Relaxed structures: amorphous Co51B25Ni18Ta6

A learned potential made each cell by melting and quenching, and DFT then relaxed it at 0 K.

A cell of the glass, with its volume free (25 B, 51 Co, 18 Ni and 6 Ta atoms), relaxed in r2SCAN:
100
Lattice="9.9441 0 0 0 9.9441 0 0 0 9.9441" pbc="T T T"
B 2.856 9.235 0.061
Ta 8.318 4.62 0.2
B 3.443 5.448 0.16
Co 4.252 0.981 0.425
Ni 1.751 1.592 0.413
Co 1.309 4.355 0.488
Co 8.611 8.39 0.605
Co 5.928 2.957 0.664
Co 2.44 7.251 0.693
Co 6.65 7.027 0.814
Ni 4.66 8.569 0.875
B 6.419 1.02 1.126
B 4.427 4.349 1.141
B 6.611 9.118 1.089
Co 8.27 2.182 1.177
B 0.228 2.736 1.19
B 0.588 7.78 1.38
B 6.201 5.07 1.507
B 0.894 6.003 1.648
Co 4.552 6.29 1.714
Co 0.02 0.58 1.989
Co 8.816 6.378 2.045
Ni 2.54 9.57 2.007
Co 3.786 2.542 2.057
B 7.607 7.976 2.363
Co 4.946 0.409 2.513
Co 7.612 4.11 2.461
Co 2.642 4.857 2.485
B 3.711 7.951 2.545
Ni 0.079 4.383 2.594
Co 7.652 0.088 2.731
Ni 1.545 2.406 2.741
Co 6.526 2.114 2.987
Ni 5.718 8.261 3.04
Co 9.669 8.447 2.988
Co 5.2 4.141 3.054
Co 1.867 7.201 3.051
Ni 6.629 6.12 3.466
Co 9.092 2.167 3.65
B 8.42 5.301 3.846
Co 1.292 0.092 3.998
Co 3.327 1.244 3.987
B 1.399 3.931 3.99
B 9.235 0.136 4.094
Co 4.023 6.376 4.062
Co 3.582 8.923 4.331
Co 3.398 3.556 4.437
Co 7.884 8.219 4.442
B 5.257 2.462 4.521
Co 9.886 6.597 4.494
Co 5.654 0.317 4.749
Co 7.382 3.621 4.722
Co 9.643 4.282 5.083
Ni 1.374 2.363 5.234
Co 1.99 5.422 5.178
Co 1.936 7.711 5.358
Ta 5.723 7.712 5.494
Co 7.993 0.419 5.582
B 0.108 0.834 5.664
Ta 5.313 4.699 5.651
Co 9.843 8.695 5.742
Co 7.766 5.985 5.788
Ni 2.013 0.079 6.218
Ni 6.45 2.027 6.317
Ta 3.954 1.738 6.395
Co 8.999 2.437 6.489
Ni 3.649 6.59 6.585
B 7.274 3.774 6.733
B 6.198 9.837 6.718
Co 3.169 4.064 6.846
Co 4.295 9.121 6.943
Co 0.962 4.218 6.987
Ni 7.854 8.432 7.026
Co 0.067 6.668 7.094
Ni 1.502 2.083 7.533
Co 8.783 4.643 7.546
Ni 5.918 6.517 7.561
B 7.497 0.584 7.682
Ni 9.56 0.32 7.874
Ni 5.423 3.499 7.89
B 4.229 5.268 8.038
Ta 1.953 8.155 7.97
B 6.926 4.868 8.099
Co 5.502 1.056 8.446
Ni 2.851 0.575 8.465
Co 7.57 2.541 8.547
Co 2.23 5.67 8.504
B 9.483 8.22 8.463
Co 7.957 6.709 8.7
B 0.383 4.921 8.77
Ni 6.211 8.657 8.818
B 4.296 9.253 8.934
Co 9.876 2.847 9.043
Co 4.172 7.183 8.958
Ta 3.422 3.196 9.269
Co 5.59 5.179 9.573
Co 7.762 0.388 9.7
Co 0.24 6.655 9.694
B 9.735 1.056 9.939
Co 0.844 9.226 9.867

A cell of the glass, with its volume free (25 B, 51 Co, 18 Ni and 6 Ta atoms), relaxed in r2SCAN:
100
Lattice="9.9454 0 0 0 9.9454 0 0 0 9.9454" pbc="T T T"
Ni 3.909 5.509 0.165
Co 5.843 0.497 0.45
Co 2.136 9.905 0.603
Ni 0.331 8.058 0.695
Co 3.005 7.838 0.787
Co 1.517 5.845 0.892
Ta 3.738 1.851 0.974
Ta 7.89 2.134 1.042
B 7.05 6.865 1.015
Co 7.872 8.776 1.006
Co 9.563 4.215 1.192
Co 7.235 4.783 1.184
B 5.541 5.886 1.173
Co 5.368 7.998 1.162
Ni 9.817 0.433 1.363
B 2.936 4.553 1.672
Co 1.641 3.143 1.788
Co 4.912 3.96 1.963
Co 8.841 6.508 2.149
B 6.3 9.612 2.237
Ni 3.924 6.188 2.388
B 9.334 8.519 2.499
Ni 5.9 1.677 2.65
B 6.726 3.53 2.597
Co 4.259 9.759 2.613
Co 2.012 0.87 2.72
Ni 1.33 7.665 2.81
B 3.315 8.033 2.877
Ni 8.072 0.429 3.048
Ni 9.704 2.268 3.111
Ni 6.309 5.834 3.06
Co 7.248 8.037 3.164
Co 8.363 4.395 3.364
Ta 0.919 5.133 3.405
B 7.673 2.359 3.557
B 1.659 2.719 3.712
Co 3.262 4.153 3.694
Ni 0.271 9.722 3.828
Co 3.819 1.826 4.034
B 7.953 6.292 4.131
Co 5.013 7.789 4.176
Ni 5.699 3.577 4.283
B 4.716 5.467 4.287
Co 2.92 6.627 4.373
Co 9.392 7.562 4.413
Co 6.3 9.843 4.482
Co 2.65 9.073 4.587
B 4.396 9.938 4.793
B 8.373 9.274 4.872
Co 1.611 1.285 5.165
B 2.397 3.173 5.241
Co 0.385 3.365 5.244
B 1.136 7.009 5.157
Ni 7.843 3.26 5.322
Co 9.023 1.23 5.36
Co 6.487 5.595 5.415
Co 7.128 7.821 5.522
Co 9.046 5.371 5.556
Co 2.027 5.129 5.892
Ni 4.139 3.437 6.035
Co 5.831 1.595 6.052
Co 4.317 5.979 6.245
Ni 3.549 0.912 6.398
Ta 0.447 9.168 6.386
Ni 2.557 7.511 6.521
Co 4.95 8.795 6.534
Co 7.441 9.774 6.746
B 0.621 1.657 6.779
B 7.725 1.862 6.786
B 0.485 4.577 6.929
Co 0.317 6.666 7.128
B 5.839 6.831 7.131
Co 1.938 3.11 7.307
Ta 6.509 3.97 7.273
B 2.932 9.232 7.297
Co 9.206 3.06 7.386
Ni 7.77 6.597 7.395
B 8.845 5.036 7.647
B 5.495 0.444 7.792
Co 9.239 0.834 7.968
Co 4.223 4.507 8.071
Ni 1.853 0.819 8.218
Co 2.297 5.823 8.26
Ni 4.378 2.07 8.357
Co 4.183 7.271 8.427
Co 9.12 8.395 8.546
Co 6.978 1.589 8.569
Co 1.758 8.301 8.669
Ta 6.56 8.46 8.768
Co 0.43 4.667 8.946
Co 4.028 9.569 9.009
Co 8.062 3.946 9.22
Co 6.126 5.887 9.17
B 0.584 6.748 9.154
B 0.385 9.836 9.402
B 8.364 0.196 9.589
Co 2.559 3.656 9.565
Co 0.414 2.321 9.719
Co 8.619 6.291 9.69
Co 5.71 3.429 9.768

A cell of the glass, with its volume free (25 B, 51 Co, 18 Ni and 6 Ta atoms), relaxed in r2SCAN:
100
Lattice="9.9532 0 0 0 9.9532 0 0 0 9.9532" pbc="T T T"
Ta 3.683 1.327 0.154
Ni 4.612 3.749 0.207
Ni 7.658 8.659 0.188
Ni 2.23 3.654 0.369
Co 3.108 8.079 0.354
Co 6.332 0.65 0.545
B 7.188 2.412 0.469
Co 8.8 1.167 0.609
B 5.433 5.534 0.748
Ni 5.491 7.48 0.767
Co 6.919 4.317 0.855
Co 1.423 9.853 0.924
Ta 1.626 6.058 0.993
B 4.823 9.379 0.968
Ta 9.53 3.728 1.289
B 5.605 2.475 1.362
Co 8.092 6.302 1.505
B 3.254 9.539 1.642
Ta 9.546 8.352 1.875
Ni 1.226 1.887 2.049
Co 3.746 5.217 2.016
Ni 3.637 2.746 2.301
Co 7.712 0.157 2.539
B 9.328 1.411 2.504
Co 7.406 2.429 2.485
Co 1.902 8.135 2.553
Co 6.874 8.083 2.556
Co 5.27 0.936 2.661
Co 1.731 4.082 2.804
Co 5.886 5.97 2.765
Co 4.537 8.558 2.839
Co 9.918 5.75 3.037
Co 7.73 4.618 3.249
Co 2.912 0.465 3.292
Co 5.535 3.467 3.647
B 4.021 6.853 3.592
Co 9.566 3.043 3.706
B 2.258 2.275 3.811
B 6.163 9.438 3.942
B 8.437 1.38 4.038
B 4.398 5.224 3.998
Ni 2.182 6.088 4.007
Co 8.05 6.79 4.024
B 4.141 1.943 4.197
Ta 0.63 0.343 4.311
B 0.874 4.642 4.526
Co 0.238 7.789 4.51
B 7.721 3.096 4.643
Ni 2.836 8.357 4.635
Co 8.074 9.138 4.657
Co 5.678 7.595 4.823
Ni 6.564 1.385 4.851
Co 3.286 3.837 4.868
Ni 4.575 0.051 4.954
Ni 1.125 2.867 5.425
Co 9.003 4.729 5.417
Ta 6.267 5.039 5.593
Co 2.75 1.261 5.697
Co 3.848 6.322 5.694
B 1.942 6.99 5.903
Ni 8.735 1.33 6.009
Co 4.854 2.68 6.242
Co 7.632 7.152 6.221
Co 6.323 9.289 6.439
Co 1.668 4.989 6.465
Co 1.381 8.831 6.476
Co 0.042 6.707 6.624
Co 7.302 3.078 6.744
Co 3.764 8.588 6.801
Co 9.003 9.041 6.829
B 6.221 1.283 6.918
Co 0.922 1.032 7.116
Co 9.733 3.214 7.221
Ni 4.005 4.713 7.341
Ni 5.489 6.959 7.402
Co 4.152 0.866 7.551
Co 8.33 5.218 7.623
Co 2.298 2.943 7.734
B 8.544 7.371 8.011
Co 2.09 6.906 8.135
B 0.367 7.985 8.117
B 7.091 8.362 8.056
B 9.217 1.455 8.221
Co 7.511 0.494 8.317
B 4.185 2.931 8.308
Co 6.129 4.537 8.311
B 3.959 7.652 8.545
Co 2.334 9.557 8.536
B 2.426 4.892 8.646
Co 5.92 2.213 8.698
Co 0.484 4.656 8.877
Ni 5.298 9.084 8.864
Co 8.256 3.11 8.986
Ni 9.77 9.588 9.099
Co 7.042 6.498 9.248
Ni 0.867 1.903 9.425
Ni 3.938 5.94 9.479
B 8.392 5.056 9.644
Co 9.544 6.797 9.583
B 1.14 8.124 9.779

A cell of the glass, with its volume free (25 B, 51 Co, 18 Ni and 6 Ta atoms), relaxed in r2SCAN:
100
Lattice="9.9401 0 0 0 9.9401 0 0 0 9.9401" pbc="T T T"
Ni 0.283 9.544 0.187
Co 6.372 4.437 0.304
Co 5.307 9.413 0.425
B 8.546 0.665 0.535
Co 5.836 1.994 0.456
Co 7.791 8.446 0.631
Co 5.792 6.909 0.674
Co 3.67 7.701 0.697
Ni 1.942 3.976 0.785
Ni 4.069 5.256 0.934
Ni 1.778 6.364 0.906
B 1.847 8.488 0.855
B 8.454 3.819 1.026
Co 0 2.04 1.154
Co 7.884 5.975 1.157
B 7.078 0.215 1.391
Co 3.691 1.555 1.366
Co 9.9 5.004 1.745
B 3.683 9.47 1.814
Co 7.616 2.115 1.922
B 3.545 3.573 1.923
Co 1.678 0.319 1.982
Ta 9.897 7.719 2.111
B 3.783 6.552 2.388
B 6.871 7.207 2.39
Co 9.163 0.253 2.521
Ni 5.4 3.16 2.526
Co 5.586 0.66 2.573
Ni 1.969 2.575 2.726
Co 2.477 7.98 2.729
Ni 5.02 8.19 2.788
Ni 7.568 4.352 2.877
Co 2.301 5.142 2.891
Ni 5.545 5.683 2.957
Co 9.446 3.031 3.143
Co 7.377 8.882 3.248
Co 3.364 0.397 3.703
B 9.846 5.06 3.688
Co 8.365 6.51 3.693
B 5.603 1.841 4.122
Ni 0.923 9.099 4.099
Co 3.711 3.633 4.163
Ni 1.012 6.644 4.338
Co 0.696 1.381 4.377
Ni 7.747 1.365 4.394
Co 3.644 6.641 4.406
B 9.064 8.393 4.354
B 6.862 5.326 4.562
Co 1.22 3.785 4.682
B 2.704 8.463 4.658
Co 6.18 7.224 4.754
B 2.468 2.125 4.871
Ni 5.79 9.801 4.912
Ni 6.362 3.45 4.996
B 9.212 2.567 5.062
Co 8.699 4.501 5.235
B 2.576 5.207 5.186
B 7.644 8.805 5.336
Co 4.325 1.973 5.71
Co 4.756 5.04 5.714
Ni 2.468 0.307 5.907
B 6.271 1.627 5.881
Co 4.124 8.345 6.014
Co 9.635 9.847 5.983
Co 8.86 7.067 6.055
Ni 0.829 5.381 6.359
Co 1.341 8.058 6.379
Co 6.819 5.542 6.571
Co 8.066 2.631 6.73
B 5.102 6.729 6.74
Ni 7.485 0.362 6.781
Ta 0.796 2.441 6.847
Co 2.938 3.944 6.796
Ni 6.606 8.046 6.933
Co 3.054 6.37 7.015
Ta 5.03 0.166 7.481
B 2.909 8.874 7.551
B 0.408 6.736 7.706
Co 3.105 1.744 7.795
Ta 5.7 3.053 7.791
Co 1.232 0.076 7.923
Ta 8.718 4.852 7.92
Ta 8.913 8.558 8.204
Co 4.969 5.357 8.438
Co 4.542 7.801 8.446
Co 9.277 1.27 8.516
B 2.047 3.363 8.634
Co 1.611 5.293 8.645
Co 7.121 6.583 8.801
Co 1.786 7.745 8.841
B 6.469 8.544 8.903
Co 7.056 0.514 9.119
B 3.281 6.256 9.207
B 4.302 1.392 9.35
Co 7.821 2.796 9.368
Co 0.104 3.609 9.417
Co 3.875 3.342 9.514
Co 3.039 9.74 9.531
Co 9.607 6.551 9.634
Co 1.776 1.71 9.752
